Relaxed surfaces of GaNi2Si2 (I4/mmm)

Miller indices refer to the conventional cell with roughly a = 3.0 Å, c = 13.3 Å. A slab's termination, or an adsorbate's site, needn't be the most stable one. Unless it was free, the lattice is the bulk crystal's, which may come from another functional.

A (001) slab (2 Ga, 4 Ni and 4 Si atoms), relaxed in r2SCAN with the first 4 atoms held:
10
Lattice="3.113 0 0 0 3.113 0 0 0 25.1157" pbc="T T F"
Si 1.556 1.556 10.836
Ni 0 0 11.801
Ga 1.556 1.556 13.315
Ni 0 0 14.83
Ga 0 0 6.619
Ni 1.556 1.556 8.566
Si 0 0 9.355
Si 1.556 1.556 15.783
Si 0 0 17.327
Ni 1.556 1.556 17.991

A (001) slab (4 Ga, 8 Ni and 8 Si atoms), relaxed in r2SCAN:
20
Lattice="3.113 0 0 0 6.2259 0 0 0 26.6303" pbc="T T F"
Ga 0 0 6.816
Si 0 3.113 8.285
Ni 1.556 1.386 8.499
Ni 1.556 4.84 8.499
Si 0 0 9.547
Si 1.556 1.762 10.78
Si 1.556 4.464 10.78
Ni 0 0 11.829
Ni 0 3.113 11.959
Ga 1.556 1.473 13.315
Ga 1.556 4.753 13.315
Ni 0 3.113 14.671
Ni 0 0 14.802
Si 1.556 1.762 15.85
Si 1.556 4.464 15.85
Si 0 0 17.084
Ni 1.556 1.386 18.131
Ni 1.556 4.84 18.131
Si 0 3.113 18.346
Ga 0 0 19.814

A (001) slab (8 Ga, 16 Ni and 16 Si atoms), relaxed in r2SCAN with the first 12 atoms held:
40
Lattice="3.113 0 0 0 12.4518 0 0 0 26.6303" pbc="T T F"
Ni 0 0 11.801
Ni 0 3.113 11.801
Ni 0 6.226 11.801
Ni 0 9.339 11.801
Ga 1.556 1.556 13.315
Ga 1.556 4.669 13.315
Ga 1.556 7.782 13.315
Ga 1.556 10.895 13.315
Ni 0 0 14.83
Ni 0 3.113 14.83
Ni 0 6.226 14.83
Ni 0 9.339 14.83
Ga 0 9.491 6.733
Ga 0 12.299 6.73
Ni 1.556 1.421 8.557
Ni 1.556 4.668 8.624
Ni 1.556 7.92 8.555
Ni 1.556 10.897 8.626
Si 0 3.068 9.225
Si 0 6.269 9.223
Si 0 9.372 9.422
Si 0 12.421 9.421
Si 1.556 1.594 10.823
Si 1.556 4.671 10.819
Si 1.556 7.744 10.82
Si 1.556 10.894 10.877
Si 1.556 1.558 15.753
Si 1.556 4.708 15.81
Si 1.556 7.78 15.811
Si 1.556 10.858 15.808
Si 0 0.031 17.209
Si 0 3.08 17.208
Si 0 6.183 17.407
Si 0 9.384 17.405
Ni 1.556 1.555 18.004
Ni 1.556 7.784 18.006
Ni 1.556 4.532 18.076
Ni 1.556 11.031 18.073
Ga 0 0.153 19.9
Ga 0 2.961 19.897
